Relaxed point defects in AgNbSe3 (Cmcm)

Each is one defect in a periodic cell, named by the atoms that it adds and removes. Nearby atoms may have rearranged, and its site needn't be the most stable one. Unless it was free, the lattice is the bulk crystal's, which may come from another functional.

One Se vacancy (Ag12Nb12Se35, net moment 1.2 μB), relaxed in r2SCAN+rVV10:
59
Lattice="-10.5733 0 0 -5.2866 -7.271 -8.2158 21.1466 0 16.4317" pbc="T T T"
Se -7.056 -5.561 -4.714
Se -3.517 -5.561 -4.714
Se -10.573 -5.519 -4.74
Se -5.287 -3.209 -3.585
Nb 0 -4.52 -2.189
Se -5.287 -6.573 -2.122
Se -1.713 -6.513 -2.054
Se 1.713 -6.513 -2.054
Nb -7.036 -4.569 -2.106
Nb -3.538 -4.569 -2.106
Se -8.879 -3.334 -0.596
Se -1.694 -3.334 -0.596
Se -5.287 -3.209 -0.6
Ag -6.935 -0.769 -0.111
Ag -3.638 -0.769 -0.111
Ag 0 -0.777 -0.012
Se -3.543 -5.569 0.514
Se 3.543 -5.569 0.514
Se 0 -5.871 2.021
Nb -1.898 -4.161 2.017
Nb 1.898 -4.161 2.017
Nb 5.287 -4.183 2.017
Se 0 -2.275 2.017
Se -3.555 -2.137 2.017
Se 3.555 -2.137 2.017
Se 3.544 -5.569 3.52
Se 7.03 -5.569 3.52
Ag 0 -0.777 4.045
Ag -3.638 -0.77 4.146
Ag 3.638 -0.77 4.146
Se -1.695 -3.332 4.63
Se 1.695 -3.332 4.63
Se 5.287 -3.208 4.634
Se 8.861 -6.512 6.089
Se 12.286 -6.512 6.089
Nb 3.538 -4.568 6.14
Nb 7.036 -4.568 6.14
Se 5.287 -6.572 6.156
Nb 10.573 -4.519 6.223
Se 1.794 -3.168 7.642
Se 5.287 -3.208 7.62
Se 8.779 -3.168 7.642
Ag 10.573 -0.75 8.159
Ag 3.742 -0.581 8.288
Ag 6.831 -0.581 8.288
Se 7.056 -5.561 8.748
Se 14.091 -5.561 8.748
Se 10.573 -5.519 8.773
Nb 8.799 -4.171 10.233
Nb 12.347 -4.171 10.233
Nb 15.86 -4.205 10.233
Se 7.02 -2.185 10.233
Se 10.573 -2.177 10.233
Se 14.127 -2.185 10.233
Ag 6.832 -0.584 12.182
Ag 14.315 -0.584 12.182
Ag 10.573 -0.749 12.307
Se 8.78 -3.169 12.824
Se 12.367 -3.169 12.824
